Relaxed structures: Fm-3m Pd(100) on P63mc BeO(10-10)

5 cells of Pd(100) on 3 of BeO(10-10), with [011] along [1-210]; the film is strained by −2.4% and −4.9% in the plane and +5.3% along its normal. The learned potential PET-MAD placed the film on the substrate, for up to three pairs of terminations. DFT then relaxed up to 6 Å on each side of the interface, with the rest of the substrate held and the rest of the film rigid, and the same atoms of each slab alone.

The interface (Be42O42Pd30), relaxed in r2SCAN+rVV10:
114
Lattice="2.6887 0 0 0 13.0987 0 0 0 40.32" pbc="T T F"
O 2.688 2.743 6.624
O 2.688 7.109 6.624
O 2.688 11.475 6.624
Be 2.687 4.226 6.846
Be 2.687 8.592 6.846
Be 2.687 12.959 6.846
O 1.342 0.538 7.324
Be 1.344 2.197 7.258
O 1.342 4.905 7.324
Be 1.344 6.563 7.258
O 1.342 9.271 7.324
Be 1.344 10.929 7.258
O 1.343 2.722 8.916
Be 1.344 4.351 8.947
O 1.343 7.088 8.916
Be 1.344 8.717 8.947
O 1.343 11.454 8.916
Be 1.344 13.084 8.947
O 0 0.537 9.675
Be 2.688 2.193 9.668
O 0 4.903 9.675
Be 2.688 6.559 9.668
O 0 9.27 9.675
Be 2.688 10.925 9.668
Be 0 0 11.229
O 0 2.716 11.229
Be 0 4.366 11.229
O 0 7.082 11.229
Be 0 8.732 11.229
O 0 11.448 11.229
O 1.344 0.533 12.005
Be 1.344 2.183 12.005
O 1.344 4.899 12.005
Be 1.344 6.549 12.005
O 1.344 9.265 12.005
Be 1.344 10.915 12.005
Be 1.344 0 13.557
O 1.344 2.716 13.557
Be 1.344 4.366 13.557
O 1.344 7.082 13.557
Be 1.344 8.732 13.557
O 1.344 11.448 13.557
O 0 0.533 14.334
Be 0 2.183 14.334
O 0 4.899 14.334
Be 0 6.549 14.334
O 0 9.265 14.334
Be 0 10.915 14.334
Be 0 0 15.886
O 0 2.716 15.886
Be 0 4.366 15.886
O 0 7.082 15.886
Be 0 8.732 15.886
O 0 11.448 15.886
O 1.344 0.533 16.662
Be 1.344 2.183 16.662
O 1.344 4.899 16.662
Be 1.344 6.549 16.662
O 1.344 9.265 16.662
Be 1.344 10.915 16.662
Be 1.339 0.007 18.216
O 1.347 2.719 18.222
Be 1.354 4.371 18.218
O 1.346 7.081 18.224
Be 1.339 8.735 18.222
O 1.337 11.451 18.211
O 2.682 0.539 18.977
Be 0.001 2.175 18.982
O 0.013 4.899 18.985
Be 0.003 6.544 18.985
O 2.68 9.268 18.982
Be 2.68 10.905 18.959
O 2.672 11.468 20.532
Be 2.675 0.011 20.568
O 0.005 2.714 20.573
Be 0.03 4.361 20.572
O 0.003 7.105 20.573
Be 2.673 8.755 20.599
Be 1.348 2.099 21.25
O 1.383 4.938 21.237
Be 1.352 6.506 21.241
Be 1.329 10.878 21.168
O 1.329 0.535 21.257
O 1.323 9.332 21.253
Pd 1.773 4.716 23.371
Pd 0.994 9.94 23.448
Pd 1.083 12.674 23.367
Pd 0.703 2.258 23.604
Pd 0.8 7.246 23.572
Pd 2.362 11.338 25.444
Pd 2.182 0.839 25.579
Pd 2.233 8.714 25.584
Pd 2.144 3.491 25.669
Pd 2.206 6.092 25.669
Pd 0.903 10.056 27.613
Pd 0.894 12.636 27.619
Pd 0.826 2.154 27.664
Pd 0.848 4.798 27.69
Pd 0.862 7.439 27.672
Pd 2.204 0.872 29.713
Pd 2.204 3.492 29.713
Pd 2.204 6.112 29.713
Pd 2.204 8.732 29.713
Pd 2.204 11.351 29.713
Pd 0.859 2.18 31.756
Pd 0.859 4.799 31.756
Pd 0.859 7.419 31.756
Pd 0.859 10.039 31.756
Pd 0.859 12.658 31.756
Pd 2.204 0.87 33.788
Pd 2.204 3.489 33.788
Pd 2.204 6.109 33.788
Pd 2.204 8.729 33.788
Pd 2.204 11.348 33.788

The strained slab of Fm-3m Pd(100) alone (Pd30), relaxed in r2SCAN+rVV10:
30
Lattice="2.6887 0 0 0 13.0987 0 0 0 24" pbc="T T F"
Pd 0.808 2.19 6.878
Pd 0.808 4.809 6.878
Pd 0.808 7.429 6.878
Pd 0.808 10.049 6.878
Pd 0.808 12.669 6.878
Pd 2.152 0.88 8.91
Pd 2.152 3.499 8.91
Pd 2.152 6.119 8.91
Pd 2.152 8.739 8.91
Pd 2.152 11.359 8.91
Pd 0.808 2.19 10.961
Pd 0.808 4.809 10.961
Pd 0.808 7.429 10.961
Pd 0.808 10.049 10.961
Pd 0.808 12.669 10.961
Pd 2.152 0.88 13.017
Pd 2.152 3.5 13.017
Pd 2.152 6.119 13.017
Pd 2.152 8.739 13.017
Pd 2.152 11.359 13.017
Pd 0.807 2.187 15.06
Pd 0.807 4.807 15.06
Pd 0.807 7.427 15.06
Pd 0.807 10.046 15.06
Pd 0.807 12.666 15.06
Pd 2.152 0.877 17.092
Pd 2.152 3.497 17.092
Pd 2.152 6.117 17.092
Pd 2.152 8.736 17.092
Pd 2.152 11.356 17.092
